Relaxed structures: amorphous Si71P15Mg14 oxide

A learned potential made each cell by melting and quenching, and DFT then relaxed it at 0 K.

A cell of the glass, with its volume free (Mg5O68P6Si24), relaxed in r2SCAN+rVV10:
103
Lattice="11.2683 0 0 0 11.2683 0 0 0 11.2683" pbc="T T T"
O 10.557 1.921 0.255
O 8.083 2.704 0.356
Si 1.461 8.215 0.479
O 8.309 5.289 0.715
O 2.558 7.087 0.749
O 2.083 9.672 0.659
Si 7.618 6.72 0.885
O 5.845 0.986 1.023
Si 2.961 5.542 1.014
O 8.774 7.775 1.258
O 0.101 8.041 1.294
O 3.418 0.579 1.404
Si 7.734 3.917 1.416
O 6.167 3.886 1.471
O 1.707 4.76 1.629
O 0.821 0.454 1.674
Si 2.178 10.87 1.726
P 4.916 0.159 1.841
Si 10.978 1.617 1.784
O 4.961 9.915 1.752
O 6.509 6.752 2.045
O 4.146 5.385 2.06
Si 10.017 8.33 2.123
O 9.702 9.872 2.377
O 0.187 2.956 2.481
O 9.741 1.069 2.684
O 8.605 3.828 2.804
Si 5.27 6.168 2.879
Si 0.951 4.252 2.968
O 2.287 10.203 3.257
O 4.944 0.432 3.374
O 4.455 7.472 3.441
O 0.017 5.434 3.536
Si 9.812 10.978 3.545
O 10.372 7.767 3.606
Mg 4.776 9.522 3.726
O 1.889 7.319 3.783
O 2.008 1.32 3.992
Si 0.362 6.884 4.14
O 1.91 3.909 4.231
O 5.736 5.326 4.193
O 6.638 9.361 4.247
P 8.434 3.43 4.334
O 7.093 2.753 4.437
O 11.22 10.868 4.357
Si 1.552 11.092 4.427
Mg 5.575 1.669 4.713
Si 3.3 7.427 4.65
O 8.645 10.777 4.652
Si 2.406 2.554 4.947
O 9.644 2.839 4.901
O 8.188 4.885 5.056
P 7.265 10.3 5.22
O 3.965 2.787 5.257
O 3.718 8.763 5.433
Si 6.714 5.375 5.471
O 6.471 0.191 5.712
O 3.509 6.22 5.686
O 0.375 7.067 5.752
O 2.023 10.948 5.982
O 6.68 6.902 6.08
O 1.622 2.232 6.381
Mg 4.014 4.499 6.351
O 9.206 7.292 6.454
O 7.632 9.42 6.515
O 6.025 4.525 6.714
Si 7.76 7.833 6.824
Si 10.684 7.806 6.784
O 10.717 9.422 6.809
O 9.367 0.588 7.071
Si 1.717 0.788 7.14
O 7.421 2.537 7.32
Mg 3.996 7.428 7.322
Si 10.347 10.723 7.712
O 4.724 2.658 7.769
O 0.47 0.251 8.014
Si 8.341 1.429 8.012
Si 6.234 3.431 7.983
O 2.252 7.865 8.057
O 2.959 0.965 8.22
O 3.873 5.465 8.155
O 11.09 7.218 8.264
O 7.689 7.624 8.456
O 7.363 0.312 8.717
P 3.695 2.172 8.855
O 2.629 3.323 8.949
P 1.222 7.248 8.919
O 5.29 8.033 8.901
O 9.554 10.12 9.019
O 9.194 2.059 9.264
Si 2.952 4.92 9.317
O 1.514 5.772 9.323
O 6.351 3.736 9.506
P 6.633 8.028 9.533
Si 8.158 10.607 9.742
O 4.313 1.854 10.147
O 7.138 9.388 10.091
O 0.99 8.075 10.185
O 6.829 7.084 10.729
Si 9.109 1.742 10.859
O 3.44 4.926 10.853
O 8.581 0.196 11.037
Mg 5.813 2.675 11.214

A cell of the glass, with its volume free (Mg5O65P4Si25), relaxed in r2SCAN+rVV10:
99
Lattice="10.9422 0 0 0 10.9422 0 0 0 10.9422" pbc="T T T"
O 3.982 0.361 0.121
Mg 1.952 0.574 0.085
P 2.056 3.564 0.127
Si 2.728 7.325 0.07
Si 0.036 8.62 0.181
O 0.533 10.128 0.225
O 3.462 8.738 0.335
O 1.16 7.492 0.382
O 6.039 9.48 0.431
O 3.467 3.247 0.528
O 8.846 0.243 0.903
O 6.671 1.698 0.895
Si 7.132 5.024 0.88
O 3.297 6.164 1.008
O 9.729 8.118 1.053
O 1.387 4.33 1.349
O 5.599 4.951 1.335
O 7.741 6.459 1.258
O 10.07 5.455 1.513
O 7.83 3.829 1.768
Si 9.211 6.802 1.836
O 1.757 1.099 2.023
Si 4.275 5.47 2.053
O 10.656 2.666 2.232
Si 0.015 4.319 2.246
Si 7.118 2.493 2.327
Si 8.946 0.191 2.521
P 0.585 1.496 2.819
O 10.501 0.348 2.992
O 3.682 4.265 2.978
O 8.121 1.48 3.068
O 8.407 9.751 3.07
O 5.791 2.743 3.166
O 4.692 6.614 3.156
O 2.585 8.058 3.349
O 9.179 7.231 3.38
O 10.831 4.649 3.814
Si 4.498 3.25 3.952
P 3.679 7.423 4.068
Si 8.715 8.571 4.15
O 0.984 1.876 4.26
O 3.603 1.992 4.415
O 8.18 4.883 4.658
O 4.64 8.383 4.808
O 7.354 8.375 4.948
Si 9.667 4.468 4.994
O 3.145 6.347 5.108
O 9.965 9.035 5.075
Si 2.228 2.233 5.257
O 4.753 4.183 5.328
O 9.702 2.887 5.445
O 2.204 3.826 5.582
O 7.028 2.284 5.685
Si 5.985 8.047 5.748
O 9.169 0.427 5.917
Si 3.356 4.949 5.899
Mg 6.706 4.875 5.893
Si 8.539 1.942 6.064
O 5.912 6.569 6.233
O 10.263 5.294 6.262
Si 9.976 10.041 6.337
O 2.134 1.316 6.557
O 5.883 9.233 6.866
O 0.547 10.204 6.963
O 3.297 9.905 7.065
Si 2.02 10.877 7.413
O 3.271 5.184 7.476
O 9.128 9.262 7.5
Si 4.818 10.223 7.545
O 5.145 0.796 7.645
Mg 6.321 2.275 7.565
O 8.376 2.224 7.704
O 6.621 4.352 7.789
Si 10.345 5.425 7.851
O 0.875 5.993 8.185
O 9.262 6.588 8.293
O 10.058 4.041 8.646
Si 9.1 8.134 8.65
O 10.517 1.297 8.687
Si 2.37 5.67 8.725
Si 9.538 2.504 8.829
O 1.981 0.014 9.006
P 6.047 4.435 9.208
O 5.137 9.624 9.216
Mg 0.08 10.549 9.228
O 2.885 7.027 9.432
O 7.685 8.382 9.441
O 5.745 2.913 9.452
O 4.944 5.355 9.51
O 10.372 8.624 9.559
O 7.372 0.111 9.727
O 2.086 4.57 9.892
Si 6.735 9.569 9.895
O 7.259 4.765 10.221
O 8.707 2.385 10.253
O 1.242 2.387 10.661
Si 7.926 1.144 10.866
Mg 4.849 2.086 10.915
Si 4.511 9.832 10.852

A cell of the glass, with its volume free (Mg4O67P6Si24), relaxed in r2SCAN+rVV10:
101
Lattice="11.3493 0 0 0 11.3493 0 0 0 11.3493" pbc="T T T"
O 9.849 0.637 0.116
O 5.106 4.481 0.107
O 6.52 8.081 0.295
O 0.959 0.179 0.622
Si 11.206 1.352 0.702
O 1.997 9.168 0.731
P 4.214 3.461 0.865
O 6.528 10.547 0.978
Si 2.322 10.762 0.953
O 2.218 6.816 1.051
P 6.169 9.189 1.39
O 3.091 4.085 1.581
O 5.168 2.71 1.846
O 4.741 8.924 1.863
O 11.073 1.926 2.187
Mg 3.151 8.093 2.447
O 2.58 10.971 2.546
Mg 2.069 5.338 2.573
O 7.126 8.658 2.554
O 3.489 6.427 3.365
Si 5.483 2.999 3.451
O 1.587 8.823 3.533
Si 10.972 1.407 3.723
O 5.401 4.575 3.687
Si 1.569 10.409 3.722
O 0.162 11.209 3.711
O 6.917 2.394 3.843
O 9.421 1.555 4.095
O 1.081 4.716 4.05
Si 6.852 8.307 4.102
Si 4.732 5.944 4.235
O 4.313 2.286 4.335
O 10.526 6.815 4.308
O 5.876 7.052 4.258
O 0.514 2.259 4.755
O 8.238 8.015 4.838
Si 8.056 1.845 4.877
Mg 0.725 7.708 4.885
O 6.213 9.562 4.865
Si 9.256 6.83 5.209
O 2.207 10.688 5.21
Si 0.622 3.83 5.266
O 7.611 0.427 5.482
O 8.414 5.458 5.459
O 5.031 0.183 5.77
Si 4.382 1.627 5.799
O 4.233 5.66 5.787
Si 6.431 10.763 5.882
O 2.07 6.948 5.955
O 8.256 2.905 6.088
O 10.575 4.166 6.058
O 11.342 9.007 6.268
O 2.908 1.315 6.438
Si 9.013 4.299 6.426
O 1.669 3.86 6.534
P 2.26 11.26 6.623
P 3.332 6.608 6.666
O 5.153 2.586 6.843
O 9.705 7.195 6.82
O 0.85 0.298 7.147
O 4.136 7.754 7.171
P 10.348 8.525 7.256
O 6.699 10.312 7.405
O 9.195 9.526 7.501
O 2.925 10.365 7.588
O 2.944 5.729 7.91
Si 2.143 4.318 7.984
O 8.77 4.745 7.983
Si 4.744 2.776 8.395
Si 7.829 9.814 8.418
O 3.22 3.268 8.537
O 11.173 2.188 8.648
O 11.01 8.252 8.644
Mg 3.517 8.833 8.645
Si 0.62 0.783 8.704
O 5.699 3.905 8.999
O 4.693 1.334 9.19
O 1.025 4.426 9.165
O 7.416 8.441 9.151
O 8.347 10.985 9.434
O 11.045 11.019 9.389
O 2.05 0.984 9.451
Si 8.924 5.124 9.554
Si 11.334 3.348 9.787
O 5.633 6.516 9.775
O 4.966 9.153 9.756
O 9.454 6.624 9.909
O 2.417 7.844 9.989
Si 5.989 5.001 10.146
Si 10.377 7.909 10.131
Si 6.07 8.095 10.066
Si 3.471 1.117 10.241
O 9.979 4.084 10.174
Si 9.701 10.842 10.318
O 7.572 4.907 10.411
O 9.752 9.264 10.756
O 0.415 2.582 11.148
O 0.247 7.542 11.149
O 3.637 2.452 11.209
P 1.777 7.785 11.321
O 3.488 11.247 11.303

A cell of the glass, with its volume free (Mg5O63P4Si24), relaxed in r2SCAN+rVV10:
96
Lattice="10.8865 0 0 0 10.8865 0 0 0 10.8865" pbc="T T T"
O 10.511 0.9 0.236
O 1.867 5.177 0.324
Si 7.456 3.17 0.371
O 6.809 9.024 0.587
Si 5.359 1.288 0.67
O 9.729 5.286 0.969
Si 1.765 8.619 1.003
Si 9.571 9.001 0.996
O 8.524 2.215 1.147
O 6.573 6.527 1.216
O 0.146 8.239 1.307
O 4.058 1.937 1.39
O 4.29 5.201 1.378
O 2.644 7.335 1.392
Si 9.57 1.079 1.527
O 6.672 3.975 1.54
Si 2.773 5.739 1.522
O 9.213 10.399 1.74
O 8.643 7.937 1.849
Si 6.937 7.987 1.835
Si 5.819 5.293 1.906
O 1.967 9.939 1.874
O 6.34 0.888 1.959
Mg 10.116 6.587 2.21
Si 3.652 1.786 2.955
O 2.16 5.305 2.961
O 9.97 1.568 3.139
O 6.16 8.339 3.134
O 2.395 2.727 3.256
O 3.445 0.3 3.477
Si 6.354 1.281 3.5
O 5.756 5.449 3.502
Si 2.421 9.899 3.468
O 5.05 2.233 3.81
O 3.031 8.499 3.801
O 7.698 2.11 3.967
O 10.355 6.111 4.019
O 9.399 3.824 4.148
Si 2.279 4.13 4.08
P 9.181 2.303 4.257
O 1.107 10.303 4.334
O 6.38 10.854 4.412
Mg 4.762 8.192 4.472
O 0.806 4.089 4.846
P 10.389 4.902 4.92
P 6.259 5.679 4.99
O 7.508 6.513 4.957
O 3.46 4.181 5.118
O 9.953 8.843 5.311
O 6.43 4.314 5.581
O 5.091 6.509 5.605
Mg 9.143 7.177 5.642
Si 0.389 9.647 5.637
O 9.528 1.891 5.687
O 4.535 9.738 5.697
Mg 5.006 3.011 5.842
P 5.698 10.643 5.833
O 9.831 5.261 6.241
O 5.525 1.124 6.435
O 1.468 8.792 6.484
O 6.812 9.758 6.5
Mg 3.593 5.523 6.575
O 1.746 6.13 6.553
O 0.13 0.042 6.653
Si 9.913 1.053 7.143
O 2.681 1.862 7.374
Si 1.483 7.447 7.371
O 4.484 3.927 7.52
O 8.565 0.348 7.645
Si 7.725 9.877 7.818
O 8.639 8.525 7.865
Si 3.395 3.094 8.297
O 2.847 7.582 8.304
O 0.146 7.576 8.374
O 10.381 1.904 8.456
O 3.507 10.211 8.455
Si 2.878 0.791 8.626
O 2.337 4.219 8.805
Si 9.6 7.89 9.037
O 6.788 9.993 9.104
Si 3.28 8.799 9.251
O 1.47 0.509 9.368
O 3.769 1.944 9.45
O 10.729 4.875 9.456
O 8.859 6.584 9.62
Si 0.348 1.553 9.828
O 4.731 8.426 9.887
Si 1.255 4.334 9.994
O 8.199 4.057 10.138
Si 9.376 5.197 10.319
O 9.561 9.01 10.26
Si 5.836 9.529 10.314
O 2.093 8.949 10.353
O 0.992 2.84 10.523
O 6.304 2.216 10.619
O 4.982 10.795 10.842

A cell of the glass, with its volume free (Mg5O68P6Si24), relaxed in r2SCAN+rVV10:
103
Lattice="11.159 0 0 0 11.159 0 0 0 11.159" pbc="T T T"
O 9.044 10.935 0.031
Mg 5.418 2.769 0.13
Si 4.059 7.367 0.254
O 3.342 5.935 0.356
O 6.582 4.551 0.46
Si 8.261 1.105 0.616
O 3.68 1.431 0.642
O 5.588 7.103 0.666
O 9.567 1.967 1.049
O 0.231 6.083 1.026
Si 6.385 5.861 1.317
O 3.436 8.426 1.366
O 7.819 6.625 1.669
O 7.378 0.494 1.874
P 3.278 2.23 1.867
O 5.338 9.911 1.864
O 2.334 3.333 1.976
O 1.265 10.775 2.084
O 4.797 2.859 2.153
O 7.878 9.096 2.341
O 9.876 7.602 2.543
P 4.252 9.018 2.534
Si 10.9 6.273 2.578
Si 6.788 10.346 2.551
P 8.342 7.654 2.71
O 5.642 5.447 2.773
O 3.084 1.175 3.096
O 10.122 4.985 3.099
P 2.156 11.045 3.187
Si 5.302 3.91 3.306
O 4.845 7.984 3.407
O 3.301 9.901 3.383
O 1.025 6.663 3.469
O 6.725 3.386 3.779
O 7.876 7.303 4.074
O 6.337 10.587 4.071
O 4.175 3.916 4.433
O 10.803 2.676 4.495
Mg 6.045 6.949 4.505
Si 10.297 4.128 4.55
O 1.597 11.047 4.624
O 8.048 1.639 5.012
Si 7.588 3.169 5.126
Si 1.16 6.292 5.065
O 8.768 4.27 5.25
O 10.15 11.126 5.347
O 0.004 5.247 5.426
O 2.647 5.73 5.409
Si 3.28 4.283 5.731
Si 6.211 10.342 5.672
O 5.857 8.75 5.826
O 0.972 7.639 5.898
Si 0.519 11.13 5.856
Si 8.803 0.6 5.989
O 2.011 3.278 5.971
O 7.698 10.594 6.257
O 5.058 0.036 6.426
O 6.653 3.5 6.398
O 6.297 6.347 6.385
O 1.018 1.199 6.775
O 0.672 9.923 6.896
O 4.22 4.175 7.006
Si 5.653 7.663 7.047
P 1.276 2.65 7.188
O 9.173 1.363 7.344
O 4.068 7.568 7.325
Si 0.64 8.375 7.288
O 11.029 3.268 7.389
Mg 7.669 5.299 7.538
Si 5.561 3.519 7.64
O 10.395 7.878 7.903
Si 4.761 0.495 8.021
O 5.37 2.009 8.132
Si 9.718 2.617 8.188
O 2.047 2.8 8.431
O 8.712 3.812 8.391
O 1.752 8.055 8.412
O 6.346 8.172 8.383
Si 3.172 7.36 8.644
O 3.339 0.42 8.667
O 6.214 4.459 8.745
O 8.364 9.887 8.804
O 3.033 5.776 8.942
O 5.798 10.721 8.867
O 8.421 6.412 8.97
Si 6.782 9.52 9.125
Si 9.739 7.217 9.234
O 10.092 1.981 9.614
O 10.913 6.145 9.783
Mg 2.603 1.693 10.006
Mg 7.649 3.965 10.035
O 3.87 8.029 9.964
O 3.883 3.547 10.329
Si 3.045 4.874 10.295
Si 8.704 9.606 10.391
O 9.706 8.337 10.458
O 1.45 4.574 10.571
O 7.11 9.227 10.717
O 7.251 2.03 10.902
P 0.139 5.217 10.917
O 1.017 1.892 11.14
Si 10.696 2.335 11.087
O 10.319 4.068 11.115

A cell of the glass, with its volume free (Mg5O65P4Si25), relaxed in r2SCAN+rVV10:
99
Lattice="11.1727 0 0 0 11.1727 0 0 0 11.1727" pbc="T T T"
O 9.861 4.638 0.049
O 5.887 4.473 0.125
Si 0.136 5.441 0.243
O 10.996 6.971 0.23
O 8.755 1.154 0.337
Mg 9.699 8.316 0.31
Mg 2.643 0.888 0.392
O 5.054 2.064 0.432
O 3.701 8.666 0.543
O 3.451 4.132 1.038
Si 4.952 3.594 1.081
O 6.075 7.803 1.119
O 0.888 4.835 1.568
O 3.527 11.135 1.786
Si 8.858 1.684 1.884
Si 3.456 9.575 1.927
O 10.341 2.288 1.99
O 1.798 2.374 2.018
Si 2.17 3.986 2.021
O 7.845 2.919 2.119
O 9.292 8.252 2.259
O 0.452 0.054 2.394
Si 0.478 1.652 2.636
O 5.418 3.452 2.616
O 4.166 6.474 2.587
Si 5.334 7.631 2.565
O 2.015 9.069 2.565
O 4.639 9.032 2.95
O 8.583 0.597 3.112
Si 0.993 10.006 3.349
Si 6.855 3.279 3.356
O 2.631 4.488 3.491
O 6.462 7.119 3.586
P 9.909 7.987 3.596
O 10.627 6.688 3.825
O 10.886 9.171 3.93
Si 3.479 5.844 3.953
O 7.221 4.65 4.115
O 0.489 1.953 4.219
O 6.952 2.082 4.445
Si 7.846 0.724 4.586
Si 6.316 5.898 4.637
O 1.612 10.734 4.659
O 2.488 6.748 4.765
O 8.833 8.125 4.768
O 4.798 5.424 4.852
O 6.844 10.669 5.017
Mg 0.79 6.084 5.087
Si 1.424 1.07 5.198
O 2.902 1.749 5.267
O 8.887 0.843 5.877
O 6.96 6.527 5.979
Si 8.344 7.326 6.115
O 9.45 6.14 6.395
O 5.161 0.835 6.46
Si 3.873 1.776 6.548
Si 6.068 10.673 6.47
O 0.65 1.086 6.604
O 4.399 3.29 6.819
O 0.53 5.53 6.979
O 5.309 9.484 7.207
Si 8.875 0.179 7.38
O 8.305 8.215 7.441
P 10.436 6 7.595
O 9.883 10.105 7.56
O 7.323 10.836 7.571
O 2.948 1.231 7.794
Si 1.327 1.444 8.026
O 10.578 7.392 8.243
Si 4.562 3.844 8.32
O 0.98 2.976 8.367
O 5.75 4.893 8.582
O 9.76 5.034 8.595
Si 9.751 8.819 8.607
Mg 6.958 9.04 8.634
O 9.035 1.109 8.725
O 2.209 9.56 8.837
Mg 4.094 9.912 8.766
O 3.196 4.353 8.939
O 0.697 0.376 9.051
O 5.117 2.523 9.142
Si 1.86 3.653 9.595
O 11.004 9.33 9.714
P 1.136 10.176 9.699
O 8.639 8.809 9.806
O 8.175 3.233 9.852
O 5.55 9.158 9.908
O 4.276 0.334 10.038
Si 8.246 1.632 10.037
Si 8.882 4.69 9.966
O 7.689 5.805 10.038
O 6.717 0.98 10.052
Si 6.08 5.505 10.06
P 5.25 1.441 10.199
O 1.044 4.912 10.172
O 5.042 6.708 10.241
O 2.248 2.425 10.508
Si 5.077 8.138 11.038
O 1.514 10.514 11.101
